Relaxed structures: I41/amd Sn(100) on Fm-3m Pd(110)

6 cells of Sn(100) on 10 of Pd(110), with [001] along [1-1-2]; the film is strained by −0.1% and −3.6% in the plane and +1.8% along its normal. The learned potential PET-MAD placed the film on the substrate, for up to three pairs of terminations. DFT then relaxed up to 6 Å on each side of the interface, with the rest of the substrate held and the rest of the film rigid, and the same atoms of each slab alone.

The interface (Pd90Sn48), relaxed in r2SCAN+rVV10:
138
Lattice="5.5115 7.7944 0 -11.023 3.8972 0 0 0 35.84" pbc="T T F"
Pd -11.015 3.897 7.037
Pd -8.26 3.897 7.037
Pd -5.504 3.897 7.037
Pd -2.748 3.897 7.037
Pd 0.008 3.897 7.037
Pd -8.26 7.794 7.037
Pd -5.504 7.794 7.037
Pd -2.748 7.794 7.037
Pd 0.008 7.794 7.037
Pd 2.763 7.794 7.037
Pd -4.127 1.949 8.306
Pd -1.371 1.949 8.306
Pd -9.638 5.847 8.306
Pd -6.882 5.847 8.306
Pd -4.127 5.847 8.306
Pd -1.371 5.847 8.306
Pd 1.385 5.847 8.306
Pd -6.882 9.744 8.306
Pd -4.127 9.744 8.306
Pd -1.371 9.744 8.306
Pd -11.017 3.899 9.718
Pd -8.261 3.899 9.718
Pd -5.505 3.899 9.718
Pd -2.749 3.899 9.718
Pd 0.006 3.899 9.718
Pd -8.261 7.796 9.718
Pd -5.505 7.796 9.718
Pd -2.749 7.796 9.718
Pd 0.006 7.796 9.718
Pd 2.762 7.796 9.718
Pd -4.133 1.949 11.09
Pd -1.377 1.949 11.09
Pd 1.379 1.949 11.09
Pd -6.888 5.847 11.09
Pd -4.133 5.847 11.09
Pd -1.377 5.847 11.09
Pd 1.379 5.847 11.09
Pd 4.135 5.847 11.09
Pd -4.133 9.744 11.09
Pd -1.377 9.744 11.09
Pd 0 0 12.438
Pd -8.267 3.897 12.438
Pd -5.511 3.897 12.438
Pd -2.756 3.897 12.438
Pd 0 3.897 12.438
Pd 2.756 3.897 12.438
Pd -5.511 7.794 12.438
Pd -2.756 7.794 12.438
Pd 0 7.794 12.438
Pd 2.756 7.794 12.438
Pd -4.132 1.956 13.827
Pd -1.388 1.97 13.83
Pd 1.371 1.957 13.812
Pd -6.885 5.843 13.806
Pd -4.133 5.835 13.849
Pd -1.378 5.845 13.834
Pd 1.381 5.842 13.812
Pd -6.883 9.736 13.825
Pd -4.134 9.734 13.812
Pd -1.378 9.734 13.815
Pd -0.014 0.022 15.183
Pd -8.271 3.901 15.177
Pd -5.502 3.888 15.217
Pd -0.006 3.911 15.215
Pd -8.261 7.79 15.201
Pd -5.503 7.771 15.213
Pd -2.764 7.766 15.218
Pd 0 7.783 15.206
Pd 2.76 7.787 15.187
Pd -2.76 3.928 15.255
Pd 1.377 1.971 16.548
Pd -6.87 5.825 16.534
Pd -1.377 9.735 16.537
Pd -4.157 9.757 16.528
Pd -4.097 1.944 16.568
Pd -1.39 2.006 16.591
Pd -1.394 5.837 16.636
Pd 1.369 5.821 16.555
Pd -6.893 9.72 16.578
Pd -4.133 5.815 16.692
Pd -0.048 0.094 17.919
Pd 2.808 7.746 17.923
Pd -8.26 3.861 17.984
Pd -8.293 7.745 18.049
Pd -5.542 7.841 18.028
Pd 0.022 7.841 18.043
Pd -2.766 7.889 18.002
Pd -5.469 3.739 18.051
Pd -0.016 3.901 18.09
Pd -2.74 3.853 18.222
Sn -6.77 5.716 19.178
Sn 1.498 5.873 19.282
Sn -4.369 9.966 19.279
Sn -3.88 1.675 19.434
Sn 1.296 1.869 19.365
Sn -1.454 6.047 19.38
Sn -1.407 9.732 19.451
Sn -4.089 7.159 20.165
Sn 4.142 7.758 20.25
Sn -7.01 8.555 20.288
Sn -1.155 3.243 20.433
Sn -4.376 4.364 20.44
Sn -9.219 4.956 22.451
Sn -1.994 9.793 22.511
Sn -0.955 6.78 22.603
Sn 2.326 6.527 22.749
Sn 1.083 9.3 22.668
Sn 0.641 3.986 22.821
Sn -5.388 10.182 22.821
Sn -1.287 1.413 22.922
Sn -2.752 4.29 22.928
Sn -6.041 4.621 22.873
Sn -7.297 7.346 22.887
Sn -4.023 7.432 22.966
Sn -1.415 1.207 25.791
Sn -4.446 1.78 25.8
Sn 0.422 3.805 25.791
Sn -2.608 4.378 25.8
Sn -6.008 4.455 25.791
Sn -9.038 5.028 25.8
Sn 2.259 6.403 25.791
Sn -0.771 6.976 25.8
Sn -4.171 7.053 25.791
Sn -7.201 7.626 25.8
Sn -2.334 9.651 25.791
Sn -5.364 10.224 25.8
Sn -1.257 1.444 28.772
Sn 0.58 4.042 28.772
Sn -2.776 4.162 28.782
Sn -5.85 4.692 28.772
Sn -9.206 4.812 28.782
Sn 2.417 6.64 28.772
Sn -0.939 6.76 28.782
Sn -4.013 7.29 28.772
Sn -7.369 7.41 28.782
Sn 0.898 9.358 28.782
Sn -2.176 9.888 28.772
Sn -5.532 10.008 28.782

The strained slab of I41/amd Sn(100) alone (Sn48), relaxed in r2SCAN+rVV10:
48
Lattice="5.5115 7.7944 0 -11.023 3.8972 0 0 0 22.4" pbc="T T F"
Sn -1.396 1.22 6.839
Sn -4.437 1.763 6.847
Sn 0.442 3.818 6.839
Sn -2.599 4.361 6.848
Sn -5.989 4.468 6.84
Sn -9.029 5.012 6.847
Sn 2.278 6.416 6.84
Sn -0.763 6.959 6.848
Sn -4.152 7.066 6.84
Sn -7.192 7.61 6.848
Sn -2.314 9.664 6.84
Sn -5.355 10.207 6.847
Sn -1.287 1.343 9.734
Sn -4.556 1.633 9.741
Sn 0.55 3.942 9.734
Sn -2.719 4.231 9.742
Sn -5.88 4.591 9.734
Sn -9.148 4.88 9.741
Sn 2.387 6.54 9.734
Sn -0.881 6.829 9.742
Sn -4.043 7.189 9.734
Sn -7.311 7.479 9.742
Sn -2.205 9.788 9.734
Sn -5.474 10.077 9.741
Sn -1.4 1.2 12.68
Sn -4.43 1.773 12.689
Sn 0.437 3.798 12.68
Sn -5.993 4.448 12.68
Sn -2.593 4.372 12.689
Sn -9.023 5.021 12.689
Sn 2.274 6.396 12.68
Sn -4.156 7.046 12.68
Sn -0.756 6.97 12.689
Sn -7.186 7.619 12.689
Sn -2.319 9.644 12.68
Sn -5.349 10.217 12.689
Sn -1.242 1.437 15.661
Sn 0.595 4.036 15.661
Sn -2.761 4.155 15.671
Sn -5.835 4.685 15.661
Sn -9.191 4.805 15.671
Sn 2.432 6.634 15.661
Sn -0.924 6.753 15.671
Sn -3.998 7.283 15.661
Sn -7.354 7.403 15.671
Sn 0.913 9.352 15.671
Sn -2.161 9.881 15.661
Sn -5.517 10.001 15.671
